Relaxed crystal structures

FeGaO2(OH)2 (Fdd2), relaxed in r2SCAN+U:
{"group": "Fdd2", "cell": {"a": 9.807, "b": 8.706, "c": 6.027}, "sites": [["Fe", "8a", 0, 0, 0], ["Ga", "8a", 0, 0, 0.5285], ["O", "16b", 0.1751, 0.12, 0.0133], ["O", "16b", 0.1774, 0.1196, 0.5243], ["H", "16b", 0.2396, 0.0247, 0.5214]]}
